Relaxed point defects in Ta2O5 (Pmmn)

Each is one defect in a periodic cell, named by the atoms that it adds and removes. Nearby atoms may have rearranged, and its site needn't be the most stable one. Unless it was free, the lattice is the bulk crystal's, which may come from another functional.

One O vacancy (O79Ta32, charge +2), loosely relaxed in r2SCAN:
111
Lattice="-7.6726 0 7.752 7.6726 0 7.752 0 13.0036 0" pbc="T T T"
O -0.917 7.821 1.897
O -0.951 11.717 1.91
O 0.959 5.204 1.976
O 0.958 3.171 3.681
O -0.929 0.906 3.782
O 2.847 0.907 3.78
O -2.875 7.346 3.846
Ta -0.952 7.834 3.757
Ta 2.868 7.834 3.757
Ta -0.97 11.629 3.784
Ta 2.889 11.628 3.782
O 0.96 12.238 3.801
O -2.885 3.25 3.91
O -0.956 5.644 3.893
O 2.872 5.644 3.893
O 0.958 7.281 3.895
O -0.941 9.749 3.865
O 2.857 9.749 3.866
O -2.87 12.156 3.886
Ta -2.877 1.366 3.981
Ta 0.958 5.105 3.977
Ta -2.88 5.15 4.003
Ta 0.958 1.335 4.101
O 0.959 4.989 5.837
O -4.797 7.808 5.772
O -0.963 7.811 5.771
O 2.879 7.811 5.771
O -4.844 11.78 5.802
O -0.902 11.783 5.772
O 2.824 11.784 5.771
O -2.879 1.261 5.851
O 4.799 1.261 5.851
O 0.961 1.41 5.871
O -2.878 5.207 5.861
O 4.795 5.207 5.86
Ta -6.713 1.334 7.553
Ta -4.801 7.831 7.631
Ta 6.718 7.832 7.631
Ta -0.965 7.853 7.63
Ta 2.882 7.853 7.63
O -0.948 0.871 7.747
O 2.867 0.871 7.747
O -6.714 7.285 7.706
O 0.958 7.32 7.707
O -4.812 9.746 7.715
O 6.73 9.746 7.716
O -0.972 9.764 7.709
O 2.889 9.764 7.709
Ta -4.783 11.623 7.67
Ta -0.956 11.65 7.656
Ta 6.702 11.623 7.673
Ta 2.875 11.65 7.653
O -2.883 12.158 7.734
O 0.96 12.173 7.744
O 4.803 12.158 7.734
O -2.88 3.25 7.777
O 0.959 3.234 7.849
O 4.799 3.25 7.777
O -4.8 5.641 7.764
O 6.718 5.641 7.764
O -0.956 5.666 7.757
O 2.873 5.667 7.757
O -2.882 7.345 7.755
O 4.799 7.345 7.755
O -6.713 12.23 7.796
O -4.831 0.901 7.869
O 6.751 0.9 7.867
Ta -2.868 1.366 7.867
Ta 0.959 1.364 7.871
Ta 4.786 1.366 7.867
Ta -6.714 5.118 7.88
Ta -2.874 5.149 7.878
Ta 4.791 5.149 7.878
Ta 0.959 5.161 7.873
O -6.714 3.155 8.022
O -4.839 7.822 9.648
O -0.923 7.832 9.648
O 2.839 7.833 9.648
O 0.96 1.231 9.717
O -2.825 1.269 9.728
O 4.747 1.269 9.728
O -2.867 5.199 9.737
O 0.959 5.159 9.734
O 4.784 5.198 9.736
O -4.8 11.716 9.661
O -0.946 11.743 9.662
O 2.868 11.743 9.661
Ta -0.964 7.856 11.509
Ta 2.879 7.855 11.509
Ta -0.959 11.646 11.538
Ta 2.876 11.647 11.535
O 2.868 0.873 11.649
Ta 0.959 1.37 11.583
O 0.956 3.238 11.565
O -2.882 7.346 11.598
O 0.958 7.319 11.643
O -0.969 9.762 11.624
O 2.885 9.762 11.624
O -2.883 12.156 11.638
O 0.96 12.177 11.624
O -0.949 0.872 11.651
Ta -2.878 1.366 11.733
O -2.872 3.25 11.662
O -0.954 5.667 11.657
O 2.871 5.667 11.657
Ta -2.877 5.151 11.755
Ta 0.958 5.159 11.75
O 0.962 1.425 13.547
O -0.959 7.808 13.525
O 0.959 4.974 13.622
O -0.907 11.778 13.555

One O vacancy (O79Ta32, charge +1, atomic moments summing to 0.5 μB), loosely relaxed in r2SCAN:
111
Lattice="-7.6726 0 7.752 7.6726 0 7.752 0 13.0036 0" pbc="T T T"
O 0.964 1.595 1.917
O 0.966 4.905 1.915
O -0.925 7.795 1.89
O -0.93 11.711 1.89
O 0.961 7.322 3.828
Ta -0.958 7.854 3.762
Ta 2.879 7.853 3.762
O -0.96 9.753 3.842
O 2.878 9.752 3.842
Ta -0.958 11.651 3.762
Ta 2.878 11.651 3.761
O 0.96 12.182 3.828
O -0.954 0.848 3.855
O 2.874 0.849 3.854
O -2.881 3.25 3.905
O -0.952 5.653 3.854
O 2.876 5.652 3.854
O -2.877 7.353 3.864
O -2.878 12.151 3.864
Ta -2.875 1.355 3.994
Ta 0.959 1.364 3.987
O 0.952 3.25 4.001
Ta -2.874 5.144 3.993
Ta 0.96 5.136 3.984
O 0.963 1.306 5.846
O 0.965 5.194 5.845
O -4.818 7.793 5.783
O -0.927 7.797 5.768
O 2.854 7.795 5.768
O -4.819 11.71 5.783
O -0.931 11.709 5.768
O 2.852 11.708 5.768
O -2.851 1.28 5.857
O 4.779 1.281 5.857
O -2.848 5.221 5.857
O 4.781 5.221 5.856
Ta -4.758 7.858 7.643
Ta -0.945 7.857 7.637
Ta 2.867 7.858 7.637
Ta 6.68 7.858 7.644
Ta -4.762 11.649 7.643
Ta -0.946 11.648 7.636
Ta 2.866 11.648 7.636
Ta 6.681 11.648 7.643
O -6.711 7.286 7.735
O 0.962 7.34 7.741
O -2.863 7.358 7.74
O 4.786 7.358 7.741
O -4.759 9.752 7.726
O -0.954 9.752 7.726
O 2.873 9.752 7.727
O 6.677 9.753 7.727
O -2.866 12.147 7.741
O 4.786 12.147 7.741
O -6.713 12.215 7.735
O 0.96 12.164 7.741
O -4.784 0.843 7.766
O -0.952 0.84 7.764
O 2.873 0.84 7.764
O 6.706 0.844 7.765
Ta -6.713 1.28 7.839
O -2.863 3.25 7.781
O 0.956 3.25 7.776
O 4.776 3.25 7.781
Ta -6.712 5.219 7.838
O -4.782 5.658 7.765
O -0.95 5.661 7.764
O 2.875 5.66 7.764
O 6.707 5.658 7.765
Ta -2.863 1.358 7.87
Ta 0.959 1.355 7.868
Ta 4.781 1.358 7.87
Ta -2.862 5.141 7.87
Ta 0.961 5.145 7.867
Ta 4.782 5.141 7.869
O -4.821 7.793 9.642
O -4.823 11.71 9.642
O -2.847 1.281 9.732
O 0.964 1.314 9.741
O 4.775 1.281 9.732
O -2.844 5.221 9.732
O 0.966 5.186 9.742
O 4.778 5.221 9.732
O -0.927 7.795 9.653
O 2.854 7.793 9.653
O -0.931 11.711 9.653
O 2.852 11.71 9.653
O 0.952 3.25 11.538
Ta -0.954 7.854 11.517
Ta 2.875 7.853 11.517
Ta -0.955 11.651 11.516
Ta 2.874 11.651 11.517
O 0.961 7.314 11.649
O -2.873 7.353 11.616
O -0.952 9.752 11.61
O 2.87 9.752 11.61
O -2.875 12.151 11.616
O 0.96 12.189 11.649
O -0.951 0.85 11.678
O 2.872 0.85 11.677
Ta -2.88 1.355 11.745
Ta 0.959 1.374 11.741
O -2.88 3.25 11.656
Ta -2.879 5.144 11.745
Ta 0.96 5.126 11.741
O -0.949 5.652 11.678
O 2.873 5.65 11.678
O -0.929 7.795 13.535
O -0.933 11.711 13.535
O 0.964 1.597 13.647
O 0.966 4.903 13.648

One O vacancy (O79Ta32, charge +2), loosely relaxed in HSE06:
111
Lattice="-7.6726 0 7.752 7.6726 0 7.752 0 13.0036 0" pbc="T T T"
O -0.919 7.832 1.901
O -0.944 11.705 1.911
O 0.958 5.195 1.976
O 0.959 3.167 3.696
Ta -0.953 7.836 3.748
Ta 2.869 7.836 3.748
O -0.924 0.899 3.8
O 2.843 0.9 3.799
O -2.875 7.337 3.842
Ta -0.97 11.627 3.775
Ta 2.888 11.627 3.773
O 0.96 12.241 3.814
O -2.881 3.251 3.913
O -0.954 5.653 3.897
O 2.871 5.653 3.896
O 0.958 7.286 3.896
O -0.939 9.751 3.863
O 2.855 9.751 3.863
O -2.867 12.166 3.882
Ta -2.88 1.367 3.993
Ta 0.958 5.113 3.989
Ta -2.879 5.151 4.014
Ta 0.959 1.334 4.119
O -2.875 1.286 5.849
O 4.796 1.286 5.849
O 0.959 5.001 5.834
O -4.789 7.823 5.777
O -0.97 7.827 5.775
O 2.886 7.827 5.775
O -4.836 11.754 5.801
O -0.909 11.756 5.775
O 2.83 11.758 5.775
O 0.961 1.413 5.878
O -2.876 5.191 5.859
O 4.792 5.191 5.859
Ta -6.713 1.333 7.547
Ta -4.801 7.834 7.623
Ta 6.717 7.834 7.622
Ta -0.965 7.852 7.622
Ta 2.882 7.852 7.622
Ta -0.959 11.646 7.649
Ta 2.878 11.646 7.648
O -6.714 7.283 7.705
O 0.958 7.318 7.704
O -4.809 9.748 7.719
O 6.727 9.748 7.719
O -0.972 9.763 7.711
O 2.889 9.763 7.71
Ta -4.785 11.625 7.66
Ta 6.704 11.625 7.661
O -2.883 12.167 7.737
O 0.96 12.176 7.743
O 4.803 12.167 7.736
O -0.946 0.863 7.752
O 2.866 0.863 7.752
O -2.873 3.249 7.774
O 4.791 3.249 7.774
O -4.801 5.651 7.768
O -0.955 5.671 7.761
O 2.872 5.671 7.761
O 6.718 5.651 7.768
O -2.882 7.336 7.756
O 4.798 7.336 7.757
O -6.713 12.229 7.78
O -4.832 0.891 7.856
O 6.752 0.891 7.854
Ta -2.873 1.366 7.877
Ta 0.96 1.362 7.86
Ta 4.792 1.366 7.877
O 0.959 3.23 7.852
Ta -6.714 5.118 7.889
Ta -2.876 5.148 7.889
Ta 4.793 5.148 7.889
Ta 0.959 5.161 7.887
O -6.714 3.153 7.992
O 0.961 1.24 9.707
O -2.834 1.297 9.728
O 4.756 1.297 9.727
O -2.866 5.179 9.735
O 0.958 5.17 9.731
O 4.783 5.179 9.735
O -4.837 7.833 9.653
O -0.923 7.841 9.652
O 2.84 7.842 9.652
O -4.807 11.704 9.663
O -0.949 11.719 9.665
O 2.87 11.719 9.665
Ta -0.963 7.854 11.5
Ta 2.879 7.854 11.501
Ta -0.959 11.644 11.53
Ta 2.877 11.645 11.528
O -0.946 0.865 11.647
O 2.865 0.865 11.646
Ta 0.959 1.366 11.564
O 0.958 3.234 11.555
O -2.882 7.337 11.594
O 0.958 7.314 11.646
O -0.972 9.76 11.623
O 2.887 9.761 11.623
O -2.886 12.166 11.634
O 0.96 12.177 11.619
Ta -2.875 1.367 11.744
O -2.876 3.251 11.665
O -0.954 5.672 11.661
O 2.87 5.672 11.661
Ta -2.878 5.151 11.766
Ta 0.958 5.156 11.762
O 0.961 1.434 13.538
O -0.967 7.823 13.529
O 0.959 4.985 13.619
O -0.916 11.753 13.553

One O vacancy (O79Ta32, charge +1, atomic moments summing to 0.8 μB), loosely relaxed in HSE06:
111
Lattice="-7.6726 0 7.752 7.6726 0 7.752 0 13.0036 0" pbc="T T T"
O -0.925 7.836 1.906
O -0.937 11.693 1.92
O 0.963 5.215 1.97
O 0.961 3.167 3.704
O -0.929 0.886 3.799
O 2.84 0.89 3.809
O -2.874 7.332 3.845
Ta -0.953 7.834 3.763
Ta 2.869 7.833 3.761
Ta -0.971 11.626 3.796
Ta 2.885 11.626 3.79
O 0.956 12.228 3.832
O -2.891 3.25 3.914
O -0.957 5.652 3.888
O 2.876 5.656 3.888
O 0.96 7.301 3.897
O -0.949 9.747 3.867
O 2.86 9.749 3.865
O -2.872 12.157 3.881
Ta -2.889 1.364 3.979
Ta 0.959 5.107 3.956
Ta -2.881 5.152 4.003
Ta 0.951 1.33 4.122
O -2.871 1.28 5.849
O 4.806 1.28 5.846
O 0.962 5.04 5.819
O -4.772 7.834 5.783
O -0.976 7.827 5.779
O 2.901 7.836 5.779
O -4.839 11.74 5.807
O -0.917 11.743 5.782
O 2.829 11.743 5.782
O 0.939 1.424 5.879
O -2.875 5.182 5.856
O 4.798 5.182 5.855
Ta -6.717 1.328 7.562
Ta -4.798 7.831 7.636
Ta -0.958 7.85 7.635
Ta 2.878 7.849 7.634
Ta 6.718 7.832 7.637
O 2.872 0.854 7.75
O -6.711 7.305 7.709
O 0.962 7.337 7.704
O -4.804 9.747 7.728
O 6.722 9.746 7.726
O -0.976 9.759 7.714
O 2.895 9.761 7.718
Ta -4.786 11.623 7.675
Ta -0.957 11.645 7.669
Ta 2.876 11.644 7.663
Ta 6.704 11.623 7.681
O -2.889 12.158 7.743
O 0.957 12.16 7.748
O 4.801 12.159 7.745
O -0.955 0.847 7.761
O -2.878 3.247 7.77
O 4.79 3.248 7.768
O -4.794 5.656 7.772
O -0.954 5.669 7.757
O 2.876 5.674 7.755
O 6.716 5.653 7.772
O -2.877 7.331 7.762
O 4.799 7.331 7.761
O -6.716 12.211 7.776
O -4.834 0.885 7.859
O 6.75 0.882 7.863
Ta -2.872 1.363 7.862
Ta 0.956 1.352 7.869
Ta 4.782 1.364 7.863
O 0.966 3.241 7.854
Ta -6.712 5.117 7.857
Ta -2.871 5.149 7.878
Ta 0.961 5.141 7.859
Ta 4.792 5.149 7.878
O -6.712 3.164 7.975
O -2.843 1.297 9.726
O 0.959 1.265 9.712
O 4.762 1.299 9.724
O -2.861 5.165 9.731
O 0.964 5.21 9.726
O 4.783 5.165 9.731
O -4.823 7.841 9.658
O -0.929 7.844 9.656
O 2.854 7.85 9.656
O -4.824 11.701 9.67
O -0.951 11.703 9.669
O 2.863 11.712 9.669
Ta 2.874 7.85 11.513
Ta -0.958 7.851 11.514
Ta -0.959 11.642 11.548
Ta 2.874 11.642 11.542
O -0.957 0.848 11.647
Ta 0.951 1.355 11.574
O 0.956 3.245 11.589
O -2.88 7.332 11.597
O -0.98 9.757 11.627
O 2.891 9.759 11.625
O -2.892 12.156 11.633
O 0.955 12.156 11.624
O 2.871 0.853 11.652
Ta -2.88 1.364 11.73
O -2.879 3.249 11.665
Ta 0.959 5.138 11.726
O -0.955 5.672 11.657
O 2.874 5.676 11.657
O 0.96 7.342 11.652
Ta -2.874 5.152 11.755
O -0.976 7.826 13.536
O 0.954 1.414 13.55
O 0.964 5.048 13.625
O -0.922 11.738 13.561
